Relaxed point defects in Mg2PI (P-3m1)

Each is one defect in a periodic cell, named by the atoms that it adds and removes. Nearby atoms may have rearranged, and its site needn't be the most stable one. Unless it was free, the lattice is the bulk crystal's, which may come from another functional.

O in place of one P atom (I14Mg28OP13, charge +1), loosely relaxed in r2SCAN+rVV10:
56
Lattice="2.0671 -10.7408 0 -8.2683 -7.1606 0 0 0 -13.4316" pbc="T T T"
Mg -4.164 -11.952 -12.52
Mg 0.047 -11.89 -12.505
Mg -2.037 -8.37 -12.522
Mg -6.207 -8.31 -12.521
Mg 0.009 -4.831 -12.502
Mg -4.186 -4.745 -12.508
Mg -6.201 -15.51 -12.303
P -4.136 -9.545 -11.775
P -6.2 -13.127 -11.679
P -2.042 -13.09 -11.74
P 0.004 -9.542 -11.678
P -6.199 -5.957 -11.681
P -2.104 -5.966 -11.741
P 0.018 -2.418 -11.738
Mg -6.201 -10.74 -10.203
Mg -2.063 -10.748 -10.202
Mg -4.126 -7.159 -10.204
Mg -2.065 -3.58 -10.212
Mg -4.135 -14.308 -10.131
Mg -8.249 -7.166 -10.127
Mg -0.014 -7.178 -10.128
I -6.198 -15.515 -8.46
I -4.133 -11.926 -8.503
I 0.021 -11.937 -8.527
I -6.179 -8.363 -8.507
I -2.082 -8.376 -8.505
I -4.142 -4.762 -8.526
I -0.003 -4.794 -8.525
I -1.915 -12.966 -5.074
I -2.27 -5.918 -5.072
I 0.05 -2.581 -5.073
I -4.143 -9.539 -4.88
I -6.192 -13.219 -4.837
I 0.105 -9.462 -4.81
I -6.299 -5.909 -4.82
Mg -3.785 -14.087 -3.468
Mg -0.359 -6.958 -3.46
Mg 0.02 -0.408 -3.453
Mg -2.069 -3.581 -3.299
Mg -6.181 -10.822 -3.233
Mg -2.003 -10.67 -3.231
Mg -4.216 -7.134 -3.23
P 0.088 -11.859 -1.76
P 0.022 -4.884 -1.761
P -4.23 -4.727 -1.763
P -4.18 -12.016 -1.748
P -1.98 -8.358 -1.748
P -6.253 -8.274 -1.747
Mg -4.136 -9.548 -0.979
Mg 0.313 -9.367 -0.951
Mg -6.506 -5.783 -0.953
O -6.2 -15.511 -0.912
Mg -6.197 -13.48 -0.947
Mg -2.014 -13.07 -0.927
Mg -2.134 -5.955 -0.927
Mg 0.022 -2.456 -0.924

O in place of one P atom (I14Mg28OP13, charge -1), relaxed in r2SCAN+rVV10:
56
Lattice="2.0671 -10.7408 0 -8.2683 -7.1606 0 0 0 -13.4316" pbc="T T T"
Mg -4.184 -11.914 -12.579
Mg -6.217 -8.222 -12.568
Mg -4.162 -4.799 -12.594
Mg 0.111 -4.819 -12.555
Mg 0.017 -11.914 -12.539
Mg -2.046 -8.365 -12.518
Mg -6.259 -15.518 -12.092
P -2.066 -13.122 -11.784
P -4.163 -9.502 -11.762
P -2.035 -5.947 -11.75
P 0.028 -2.396 -11.761
P -6.16 -13.092 -11.599
P -0.078 -9.6 -11.572
P -6.171 -5.928 -11.627
Mg -2.062 -3.586 -10.287
Mg -4.074 -14.28 -10.19
Mg -6.183 -10.75 -10.239
Mg -2.059 -10.746 -10.216
Mg -4.173 -7.141 -10.223
Mg -0.074 -7.115 -10.118
Mg -0.004 -0.078 -10.128
I -6.211 -15.525 -8.48
I -0.005 -11.993 -8.481
I -4.085 -11.908 -8.487
I -6.2 -8.408 -8.487
I -2.122 -8.336 -8.472
I -4.102 -4.757 -8.511
I -0.023 -4.742 -8.497
I -6.223 -13.115 -5.094
I -6.177 -6.033 -5.125
I -2.151 -5.945 -5.024
I 0.005 -2.505 -4.978
I -2.049 -13.089 -4.933
I -4.121 -9.527 -4.874
I 0.061 -9.53 -4.926
Mg -4.147 -14.376 -3.385
Mg -8.178 -7.329 -3.416
Mg -0.114 -7.036 -3.443
Mg -6.14 -10.882 -3.223
Mg -2.03 -10.696 -3.168
Mg -4.23 -7.056 -3.214
Mg -2.078 -3.619 -3.223
P -4.083 -4.773 -1.76
P -4.18 -11.915 -1.735
P 0.089 -11.855 -1.737
P -1.952 -8.367 -1.731
P -6.242 -8.189 -1.743
P 0.151 -4.858 -1.749
Mg -4.614 -16.336 -1.092
Mg -6.112 -13.656 -1.065
Mg -2.053 -13.1 -1.017
Mg -4.15 -9.476 -0.996
Mg -2.003 -5.959 -0.966
Mg 0.056 -2.414 -0.984
Mg 0.259 -9.396 -0.865
O -6.372 -15.557 -0.58

O in place of one P atom (I14Mg28OP13, atomic moments summing to 0.3 μB), relaxed in r2SCAN+rVV10:
56
Lattice="2.0671 -10.7408 0 -8.2683 -7.1606 0 0 0 -13.4316" pbc="T T T"
Mg -4.182 -11.947 -12.542
Mg 0.033 -11.87 -12.523
Mg -2.051 -8.378 -12.531
Mg -6.215 -8.29 -12.523
Mg -4.162 -4.753 -12.526
Mg 0.042 -4.814 -12.53
Mg -6.197 -15.526 -12.198
P -2.048 -13.089 -11.754
P -4.153 -9.541 -11.762
P -6.195 -13.117 -11.65
P -2.075 -5.963 -11.747
P 0.008 -2.4 -11.735
P -0.025 -9.545 -11.632
P -6.161 -5.958 -11.635
Mg -6.195 -10.757 -10.214
Mg -2.053 -10.738 -10.211
Mg -4.14 -7.15 -10.212
Mg -2.057 -3.572 -10.243
Mg -4.106 -14.291 -10.138
Mg -8.258 -7.2 -10.115
Mg -0.035 -7.155 -10.138
I -6.198 -15.52 -8.458
I 0.006 -11.956 -8.491
I -4.104 -11.912 -8.493
I -6.188 -8.388 -8.484
I -2.101 -8.356 -8.488
I -4.11 -4.757 -8.502
I -0.017 -4.776 -8.507
I 0.015 -2.556 -5.05
I -6.192 -13.155 -5.008
I -1.965 -13.033 -5.009
I -2.19 -5.945 -5.018
I -4.149 -9.538 -4.884
I 0.07 -9.522 -4.924
I -6.274 -5.943 -4.907
Mg -3.954 -14.164 -3.404
Mg -0.179 -7.044 -3.404
Mg 0.007 -0.323 -3.433
Mg -2.066 -3.602 -3.251
Mg -6.192 -10.867 -3.227
Mg -2.008 -10.662 -3.214
Mg -4.214 -7.121 -3.206
P -4.206 -11.987 -1.732
P 0.078 -11.827 -1.745
P -2.004 -8.374 -1.734
P -6.264 -8.239 -1.731
P 0.05 -4.838 -1.743
P -4.191 -4.734 -1.746
Mg -6.195 -13.575 -0.999
Mg -2.033 -13.064 -0.959
Mg -4.166 -9.532 -0.982
Mg -2.089 -5.963 -0.95
Mg 0.325 -9.323 -0.947
Mg -6.509 -5.747 -0.941
Mg 0.013 -2.421 -0.939
O -6.192 -15.558 -0.739

O in place of one P atom (I14Mg28OP13, charge +1), relaxed in HSE06:
56
Lattice="2.0671 -10.7408 0 -8.2683 -7.1606 0 0 0 -13.4316" pbc="T T T"
Mg -4.163 -11.952 -12.522
Mg 0.049 -11.892 -12.507
Mg -2.037 -8.371 -12.524
Mg -6.207 -8.311 -12.522
Mg 0.007 -4.831 -12.504
Mg -4.184 -4.743 -12.509
Mg -6.2 -15.51 -12.303
P -4.136 -9.546 -11.784
P -6.2 -13.125 -11.687
P -2.039 -13.089 -11.745
P 0.005 -9.543 -11.687
P -6.197 -5.958 -11.689
P -2.105 -5.966 -11.745
P 0.019 -2.421 -11.743
Mg -2.061 -10.75 -10.224
Mg -6.2 -10.743 -10.225
Mg -4.125 -7.162 -10.227
Mg -2.062 -3.582 -10.234
Mg -4.134 -14.31 -10.15
Mg -8.247 -7.168 -10.149
Mg -0.01 -7.181 -10.149
I 0.018 -11.943 -8.557
I -4.13 -4.771 -8.557
I -0.005 -4.791 -8.557
I -6.196 -15.522 -8.494
I -4.127 -11.922 -8.547
I -6.179 -8.371 -8.548
I -2.082 -8.374 -8.546
I -1.891 -12.949 -5.056
I -2.293 -5.899 -5.056
I 0.042 -2.604 -5.056
I -6.195 -13.228 -4.8
I -4.142 -9.537 -4.847
I 0.111 -9.457 -4.777
I -6.311 -5.899 -4.779
Mg -3.783 -14.082 -3.443
Mg -0.365 -6.955 -3.435
Mg 0.018 -0.412 -3.43
Mg -2.072 -3.577 -3.274
Mg -6.184 -10.823 -3.212
Mg -2.002 -10.667 -3.209
Mg -4.221 -7.129 -3.208
P -4.23 -4.728 -1.753
P -4.187 -12.015 -1.738
P 0.086 -11.858 -1.75
P -1.98 -8.363 -1.737
P -6.252 -8.268 -1.735
P 0.024 -4.882 -1.75
Mg -4.137 -9.548 -0.979
O -6.2 -15.511 -0.904
Mg -6.198 -13.482 -0.941
Mg -2.016 -13.068 -0.924
Mg 0.314 -9.366 -0.945
Mg -2.134 -5.956 -0.923
Mg -6.506 -5.781 -0.946
Mg 0.022 -2.455 -0.92

O in place of one P atom (I14Mg28OP13, atomic moments summing to 0.3 μB), relaxed in HSE06:
56
Lattice="2.0671 -10.7408 0 -8.2683 -7.1606 0 0 0 -13.4316" pbc="T T T"
Mg -4.188 -11.95 -12.547
Mg 0.033 -11.873 -12.526
Mg -2.049 -8.378 -12.536
Mg -6.215 -8.29 -12.525
Mg -4.161 -4.751 -12.53
Mg 0.043 -4.814 -12.533
Mg -6.195 -15.527 -12.205
P -2.049 -13.086 -11.765
P -4.153 -9.543 -11.777
P -2.075 -5.963 -11.758
P -6.197 -13.115 -11.65
P 0.009 -2.402 -11.742
P -0.027 -9.547 -11.639
P -6.156 -5.96 -11.638
Mg -2.056 -3.576 -10.263
Mg -4.099 -14.293 -10.159
Mg -6.193 -10.756 -10.231
Mg -2.054 -10.74 -10.23
Mg -4.136 -7.153 -10.23
Mg -0.037 -7.154 -10.157
Mg -8.258 -7.207 -10.133
I -6.192 -15.524 -8.495
I 0.002 -11.966 -8.516
I -4.107 -11.917 -8.52
I -6.183 -8.389 -8.517
I -2.102 -8.353 -8.519
I -4.099 -4.756 -8.526
I -0.017 -4.769 -8.525
I -6.196 -13.171 -4.964
I -1.944 -13.009 -4.992
I -2.219 -5.939 -5
I 0.013 -2.572 -5.034
I 0.093 -9.505 -4.893
I -6.292 -5.925 -4.863
I -4.147 -9.538 -4.835
Mg -3.934 -14.146 -3.399
Mg -0.199 -7.028 -3.396
Mg 0.004 -0.33 -3.408
Mg -6.197 -10.865 -3.21
Mg -2.003 -10.661 -3.191
Mg -4.219 -7.118 -3.18
Mg -2.067 -3.603 -3.228
P -4.216 -11.993 -1.734
P 0.078 -11.827 -1.735
P -1.997 -8.377 -1.729
P -6.269 -8.24 -1.722
P 0.055 -4.842 -1.74
P -4.2 -4.735 -1.739
Mg -6.198 -13.575 -0.984
Mg -2.034 -13.064 -0.962
Mg -4.167 -9.532 -0.988
Mg -2.092 -5.962 -0.952
Mg 0.33 -9.328 -0.938
Mg -6.508 -5.755 -0.929
Mg 0.011 -2.423 -0.936
O -6.188 -15.56 -0.743

O in place of one P atom (I14Mg28OP13, charge -1), relaxed in HSE06:
56
Lattice="2.0671 -10.7408 0 -8.2683 -7.1606 0 0 0 -13.4316" pbc="T T T"
Mg -4.186 -11.912 -12.584
Mg -6.218 -8.217 -12.573
Mg -4.16 -4.803 -12.597
Mg 0.115 -4.82 -12.56
Mg 0.018 -11.92 -12.544
Mg -2.045 -8.367 -12.519
Mg -6.26 -15.519 -12.092
P -2.067 -13.124 -11.795
P -4.167 -9.499 -11.772
P -2.032 -5.948 -11.759
P 0.032 -2.399 -11.774
P -6.158 -13.09 -11.602
P -0.08 -9.607 -11.573
P -6.169 -5.927 -11.628
Mg -6.181 -10.748 -10.251
Mg -2.058 -3.59 -10.304
Mg -4.066 -14.281 -10.206
Mg -2.062 -10.752 -10.228
Mg -4.17 -7.144 -10.238
Mg -0.079 -7.112 -10.132
Mg -0.001 -0.089 -10.145
I -6.215 -15.529 -8.517
I 0 -12.003 -8.505
I -4.084 -11.914 -8.508
I -6.197 -8.403 -8.506
I -2.123 -8.334 -8.5
I -4.095 -4.754 -8.529
I -0.018 -4.742 -8.52
I -6.237 -13.121 -5.067
I -6.195 -6.044 -5.114
I -2.173 -5.935 -5.013
I -0.002 -2.52 -4.96
I -2.044 -13.078 -4.904
I 0.086 -9.516 -4.884
I -4.118 -9.514 -4.829
Mg -4.14 -14.375 -3.38
Mg -8.177 -7.342 -3.408
Mg -0.139 -7.019 -3.429
Mg -6.141 -10.873 -3.209
Mg -4.237 -7.045 -3.198
Mg -2.075 -3.618 -3.204
Mg -2.032 -10.698 -3.146
P -4.073 -4.774 -1.752
P -4.19 -11.912 -1.732
P 0.091 -11.854 -1.731
P -1.951 -8.372 -1.724
P -6.247 -8.175 -1.738
P 0.17 -4.861 -1.743
Mg -4.614 -16.329 -1.076
Mg -6.107 -13.657 -1.049
Mg -2.058 -13.1 -1.022
Mg -4.155 -9.474 -0.999
Mg -1.995 -5.959 -0.967
Mg 0.058 -2.417 -0.99
Mg 0.255 -9.4 -0.855
O -6.378 -15.559 -0.577
